Relaxed structures from a DFT study of Ge on Si's site next to Zn on Si's site in Si (Fd-3m)

They can include metastable forms, forms that only their symmetry keeps from distorting, and reference structures, such as a clean host or a free molecule. Many lattices were held, and may come from another functional. Learned potentials proposed many of the starting structures, and made any amorphous part.

A supercell with the defect (1 Ge, 214 Si and 1 Zn atoms, charge +1, net moment 3 μB), relaxed in HSE06:
216
Lattice="16.3327 0 0 0 0 16.3327 0 -16.3327 0" pbc="T T T"
Si 6.126 -15.652 0.681
Si 11.567 -15.651 0.682
Si 0.687 -15.636 0.697
Si 3.404 -12.93 0.682
Si 8.847 -12.929 0.681
Si 14.29 -12.927 0.682
Si 0.68 -10.209 0.681
Si 6.126 -10.208 0.682
Si 11.569 -10.208 0.681
Si 3.403 -7.487 0.681
Si 8.848 -7.486 0.682
Si 14.289 -7.496 0.69
Si 0.683 -4.772 0.697
Si 6.127 -4.764 0.681
Si 11.558 -4.768 0.692
Si 3.419 -2.038 0.696
Si 8.845 -2.041 0.681
Si 14.284 -2.04 0.697
Si 4.764 -14.292 2.042
Si 10.207 -14.289 2.043
Si 2.042 -11.568 2.042
Si 7.486 -11.569 2.043
Si 12.929 -11.567 2.042
Si 15.657 -8.852 2.046
Si 4.765 -8.848 2.043
Si 10.209 -8.847 2.041
Si 7.486 -6.126 2.042
Si 12.934 -6.122 2.042
Si 10.202 -3.397 2.047
Si 15.653 -3.402 2.048
Si 2.04 -0.684 2.044
Si 7.486 -0.679 2.042
Si 15.646 -14.281 2.051
Si 2.047 -6.134 2.052
Si 4.772 -3.409 2.05
Si 12.921 -0.676 2.051
Si 3.404 -15.652 3.405
Si 8.847 -15.65 3.402
Si 14.29 -15.651 3.406
Si 0.684 -12.925 3.408
Si 6.125 -12.929 3.403
Si 11.568 -12.929 3.402
Si 3.404 -10.208 3.403
Si 8.846 -10.208 3.403
Si 14.288 -10.208 3.403
Si 0.68 -7.49 3.408
Si 6.125 -7.487 3.403
Si 11.568 -7.486 3.402
Si 3.404 -4.764 3.406
Si 8.846 -4.767 3.404
Si 14.291 -4.763 3.406
Si 0.68 -2.042 3.408
Si 6.128 -2.039 3.405
Si 11.565 -2.041 3.408
Si 2.042 -14.291 4.766
Si 7.486 -14.291 4.763
Si 12.928 -14.29 4.764
Si 4.764 -11.569 4.765
Si 10.208 -11.569 4.763
Si 15.651 -11.567 4.765
Si 2.043 -8.849 4.765
Si 7.486 -8.847 4.764
Si 12.929 -8.845 4.762
Si 4.765 -6.126 4.764
Si 10.208 -6.125 4.764
Si 15.653 -6.125 4.764
Si 2.042 -3.404 4.764
Si 7.488 -3.403 4.764
Si 12.928 -3.402 4.765
Si 4.764 -0.681 4.765
Si 10.206 -0.679 4.765
Si 15.651 -0.679 4.766
Si 0.68 -15.653 6.125
Si 6.124 -15.65 6.125
Si 11.568 -15.651 6.123
Si 3.404 -12.93 6.125
Si 8.846 -12.929 6.124
Si 14.288 -12.929 6.123
Si 0.685 -10.211 6.122
Si 6.125 -10.208 6.124
Si 11.567 -10.207 6.124
Si 3.406 -7.489 6.123
Si 8.847 -7.487 6.125
Si 14.29 -7.485 6.123
Si 0.68 -4.764 6.122
Si 6.128 -4.768 6.122
Si 11.569 -4.764 6.124
Si 3.401 -2.041 6.125
Si 8.845 -2.039 6.122
Si 14.29 -2.041 6.122
Si 4.763 -14.291 7.486
Si 10.208 -14.291 7.485
Si 15.657 -14.285 7.48
Si 2.043 -11.569 7.485
Si 7.485 -11.569 7.486
Si 12.93 -11.568 7.484
Si 15.646 -8.856 7.477
Si 4.764 -8.847 7.486
Si 10.208 -8.846 7.486
Si 2.041 -6.124 7.482
Si 7.487 -6.126 7.486
Si 12.928 -6.126 7.484
Si 4.771 -3.397 7.479
Si 10.201 -3.408 7.479
Si 15.651 -3.402 7.481
Si 2.042 -0.679 7.486
Si 7.485 -0.681 7.484
Si 12.931 -0.682 7.483
Si 3.401 -15.652 8.848
Si 8.844 -15.651 8.845
Si 14.286 -15.641 8.835
Si 0.68 -12.927 8.844
Si 6.124 -12.93 8.845
Si 11.568 -12.927 8.845
Si 3.405 -10.211 8.844
Si 8.847 -10.207 8.845
Si 14.291 -10.209 8.848
Si 0.687 -7.502 8.83
Si 6.127 -7.488 8.845
Si 11.569 -7.485 8.848
Si 3.416 -4.769 8.834
Si 8.845 -4.764 8.846
Si 14.292 -4.762 8.841
Si 0.677 -2.043 8.843
Si 6.127 -2.042 8.846
Si 11.555 -2.036 8.832
Si 2.043 -14.285 10.202
Si 7.484 -14.29 10.208
Si 12.932 -14.289 10.209
Si 4.764 -11.57 10.207
Si 10.207 -11.567 10.207
Si 15.652 -11.57 10.207
Si 2.041 -8.851 10.209
Si 7.487 -8.847 10.207
Si 12.927 -8.85 10.206
Si 4.767 -6.124 10.209
Si 10.205 -6.127 10.206
Si 15.647 -6.141 10.192
Si 2.052 -3.398 10.197
Si 7.486 -3.403 10.207
Si 12.914 -3.407 10.193
Si 4.768 -0.678 10.203
Si 10.205 -0.683 10.209
Si 15.656 -0.669 10.198
Si 0.742 -4.83 11.512
Si 14.224 -1.979 11.513
Si 6.125 -15.653 11.569
Si 0.679 -15.64 11.563
Si 11.553 -15.637 11.562
Si 3.402 -12.93 11.568
Si 8.843 -12.926 11.565
Si 14.291 -12.927 11.57
Si 0.681 -10.212 11.569
Si 6.128 -10.211 11.564
Si 11.569 -10.208 11.569
Si 3.419 -7.502 11.563
Si 8.847 -7.486 11.568
Si 14.293 -7.494 11.569
Si 6.127 -4.764 11.57
Si 11.56 -4.762 11.568
Si 3.413 -2.044 11.564
Si 8.842 -2.041 11.569
Si 4.771 -14.284 12.925
Si 10.2 -14.283 12.935
Si 15.653 -14.286 12.93
Si 2.043 -11.57 12.93
Si 7.486 -11.567 12.931
Si 12.929 -11.568 12.93
Si 4.773 -8.856 12.936
Si 10.204 -8.851 12.925
Si 15.652 -8.854 12.931
Si 2.059 -6.143 12.938
Si 7.487 -6.126 12.929
Si 12.919 -6.135 12.921
Si 4.769 -3.402 12.932
Si 10.202 -3.403 12.93
Zn 15.623 -3.434 12.885
Si 2.07 -0.653 12.901
Si 7.485 -0.679 12.93
Si 12.911 -0.662 12.939
Si 8.844 -15.651 14.292
Si 3.416 -15.64 14.295
Si 14.283 -15.636 14.291
Si 0.68 -12.926 14.291
Si 6.128 -12.928 14.294
Si 11.565 -12.925 14.291
Si 3.403 -10.211 14.292
Si 8.847 -10.208 14.294
Si 14.291 -10.211 14.292
Si 0.682 -7.496 14.29
Si 6.13 -7.488 14.291
Si 11.56 -7.496 14.294
Si 3.418 -4.771 14.291
Si 8.843 -4.763 14.291
Ge 0.722 -2.004 14.337
Si 6.128 -2.042 14.291
Si 11.559 -2.04 14.291
Si 14.234 -4.819 14.351
Si 2.04 -14.29 15.649
Si 12.933 -8.847 15.649
Si 10.208 -6.123 15.649
Si 4.766 -0.683 15.65
Si 7.486 -14.29 15.654
Si 12.921 -14.282 15.656
Si 4.765 -11.57 15.653
Si 10.207 -11.566 15.654
Si 15.652 -11.568 15.654
Si 2.045 -8.851 15.656
Si 7.489 -8.848 15.654
Si 4.772 -6.132 15.657
Si 15.663 -6.137 15.664
Si 2.076 -3.436 15.686
Si 7.486 -3.403 15.654
Si 12.916 -3.391 15.666
Si 10.203 -0.676 15.656
Si 15.619 -0.646 15.687

A supercell with the defect (1 Ge, 214 Si and 1 Zn atoms, charge +1, net moment 1 μB), relaxed in HSE06:
216
Lattice="16.3327 0 0 0 0 16.3327 0 -16.3327 0" pbc="T T T"
Si 0.681 -15.658 0.672
Si 6.123 -15.656 0.677
Si 11.567 -15.655 0.68
Si 3.398 -12.934 0.679
Si 8.844 -12.935 0.682
Si 14.288 -12.925 0.68
Si 0.677 -10.206 0.68
Si 6.12 -10.213 0.683
Si 11.564 -10.215 0.686
Si 3.4 -7.488 0.68
Si 8.839 -7.494 0.687
Si 14.283 -7.515 0.71
Si 0.659 -4.788 0.69
Si 6.129 -4.767 0.681
Si 11.537 -4.774 0.712
Si 14.266 -2.064 0.69
Si 3.402 -2.041 0.675
Si 8.848 -2.044 0.681
Si 4.761 -14.296 2.035
Si 10.204 -14.294 2.042
Si 15.64 -14.296 2.036
Si 2.039 -11.57 2.037
Si 7.483 -11.573 2.042
Si 12.925 -11.572 2.047
Si 4.76 -8.85 2.042
Si 10.206 -8.851 2.047
Si 2.038 -6.135 2.047
Si 7.483 -6.13 2.048
Si 4.761 -3.416 2.037
Si 15.647 -3.408 2.045
Si 2.03 -0.694 2.033
Si 7.484 -0.684 2.037
Si 12.921 -0.682 2.047
Si 15.649 -8.866 2.059
Si 12.923 -6.134 2.051
Si 10.189 -3.406 2.061
Si 3.399 -15.653 3.393
Si 8.845 -15.654 3.401
Si 14.288 -15.656 3.403
Si 0.684 -12.933 3.396
Si 6.124 -12.931 3.401
Si 11.566 -12.934 3.403
Si 3.402 -10.209 3.402
Si 8.844 -10.21 3.405
Si 14.286 -10.217 3.412
Si 0.676 -7.492 3.406
Si 6.122 -7.49 3.405
Si 11.567 -7.492 3.414
Si 3.398 -4.768 3.401
Si 8.839 -4.769 3.415
Si 14.287 -4.769 3.406
Si 0.675 -2.047 3.405
Si 6.124 -2.04 3.397
Si 11.564 -2.045 3.407
Si 2.04 -14.293 4.758
Si 7.485 -14.292 4.761
Si 12.928 -14.292 4.764
Si 4.762 -11.571 4.761
Si 10.207 -11.571 4.765
Si 15.65 -11.572 4.763
Si 2.041 -8.848 4.763
Si 7.484 -8.849 4.767
Si 12.93 -8.85 4.773
Si 4.763 -6.127 4.764
Si 10.208 -6.127 4.772
Si 15.652 -6.125 4.764
Si 2.042 -3.404 4.762
Si 7.484 -3.406 4.764
Si 12.93 -3.403 4.765
Si 4.761 -0.682 4.754
Si 10.208 -0.681 4.763
Si 15.651 -0.681 4.764
Si 6.125 -15.651 6.119
Si 11.569 -15.653 6.124
Si 0.681 -15.65 6.119
Si 3.403 -12.929 6.12
Si 8.847 -12.929 6.124
Si 14.289 -12.926 6.12
Si 0.685 -10.205 6.125
Si 6.124 -10.208 6.124
Si 11.567 -10.207 6.13
Si 3.403 -7.487 6.123
Si 8.848 -7.487 6.13
Si 14.293 -7.481 6.13
Si 0.68 -4.763 6.123
Si 6.132 -4.768 6.12
Si 11.573 -4.763 6.13
Si 3.404 -2.04 6.118
Si 8.851 -2.039 6.123
Si 14.291 -2.042 6.123
Si 4.765 -14.289 7.479
Si 10.211 -14.29 7.484
Si 15.658 -14.277 7.471
Si 2.044 -11.564 7.48
Si 7.486 -11.567 7.485
Si 12.933 -11.565 7.487
Si 4.764 -8.844 7.486
Si 10.21 -8.844 7.491
Si 15.652 -8.841 7.492
Si 2.043 -6.121 7.485
Si 7.49 -6.125 7.489
Si 12.934 -6.121 7.494
Si 4.781 -3.396 7.468
Si 10.211 -3.407 7.489
Si 15.656 -3.398 7.483
Si 2.047 -0.674 7.476
Si 7.493 -0.677 7.478
Si 12.935 -0.681 7.485
Si 3.408 -15.648 8.839
Si 8.851 -15.649 8.843
Si 14.291 -15.625 8.82
Si 0.681 -12.918 8.837
Si 6.126 -12.928 8.842
Si 11.571 -12.925 8.845
Si 3.405 -10.206 8.843
Si 8.849 -10.205 8.847
Si 6.13 -7.486 8.846
Si 3.435 -4.764 8.817
Si 0.689 -2.034 8.833
Si 6.139 -2.04 8.837
Si 14.293 -10.201 8.853
Si 0.688 -7.476 8.856
Si 11.575 -7.479 8.856
Si 8.855 -4.765 8.853
Si 14.302 -4.752 8.855
Si 11.575 -2.036 8.851
Si 2.052 -14.271 10.189
Si 7.49 -14.286 10.203
Si 12.934 -14.289 10.208
Si 4.767 -11.564 10.203
Si 10.212 -11.564 10.208
Si 15.654 -11.566 10.207
Si 2.042 -8.848 10.211
Si 7.491 -8.843 10.208
Si 12.936 -8.836 10.217
Si 4.768 -6.123 10.207
Si 10.218 -6.119 10.217
Si 15.655 -6.105 10.23
Si 2.081 -3.394 10.167
Si 7.49 -3.403 10.207
Si 12.945 -3.4 10.227
Si 4.786 -0.67 10.189
Si 10.208 -0.683 10.21
Si 15.661 -0.647 10.171
Si 0.683 -15.619 11.542
Si 0.777 -4.75 11.525
Si 3.44 -2.041 11.54
Si 14.295 -1.95 11.527
Si 6.135 -15.648 11.564
Si 11.559 -15.64 11.563
Si 3.406 -12.919 11.563
Si 8.849 -12.925 11.564
Si 14.29 -12.923 11.567
Si 0.678 -10.206 11.571
Si 6.13 -10.208 11.564
Si 11.573 -10.203 11.573
Si 3.416 -7.496 11.566
Si 8.854 -7.483 11.572
Si 14.293 -7.467 11.592
Si 6.132 -4.765 11.567
Si 11.585 -4.762 11.592
Si 8.848 -2.044 11.57
Si 4.772 -14.283 12.914
Si 10.203 -14.285 12.935
Si 15.653 -14.284 12.925
Si 2.042 -11.567 12.927
Si 7.483 -11.573 12.928
Si 12.93 -11.566 12.932
Si 4.772 -8.855 12.935
Si 10.195 -8.861 12.932
Si 15.65 -8.848 12.934
Si 2.048 -6.134 12.933
Si 7.489 -6.126 12.931
Zn 15.529 -3.534 12.884
Si 4.774 -3.401 12.926
Si 10.206 -3.404 12.934
Si 7.489 -0.679 12.927
Si 12.917 -0.674 12.933
Si 2.081 -0.645 12.858
Si 12.909 -6.143 12.968
Si 8.848 -15.654 14.291
Si 3.421 -15.636 14.29
Si 14.273 -15.63 14.281
Si 0.677 -12.922 14.288
Si 6.126 -12.931 14.293
Si 11.564 -12.923 14.291
Si 3.399 -10.207 14.291
Si 8.84 -10.217 14.296
Si 14.288 -10.206 14.294
Si 0.668 -7.479 14.296
Si 6.132 -7.491 14.291
Si 11.547 -7.508 14.304
Si 3.428 -4.782 14.282
Si 8.848 -4.767 14.294
Si 11.571 -2.052 14.297
Ge 0.76 -1.969 14.313
Si 6.135 -2.045 14.288
Si 14.254 -4.794 14.366
Si 2.032 -14.296 15.639
Si 4.758 -11.574 15.65
Si 4.762 -0.691 15.639
Si 7.483 -14.296 15.65
Si 12.918 -14.28 15.657
Si 10.203 -11.573 15.657
Si 15.649 -11.566 15.652
Si 7.482 -8.856 15.655
Si 12.922 -8.856 15.662
Si 2.038 -8.844 15.651
Si 15.619 -6.161 15.683
Si 4.776 -6.137 15.658
Si 10.197 -6.134 15.661
Si 2.048 -3.469 15.657
Si 7.489 -3.406 15.654
Si 12.887 -3.434 15.684
Si 10.208 -0.683 15.652
Si 15.587 -0.68 15.654
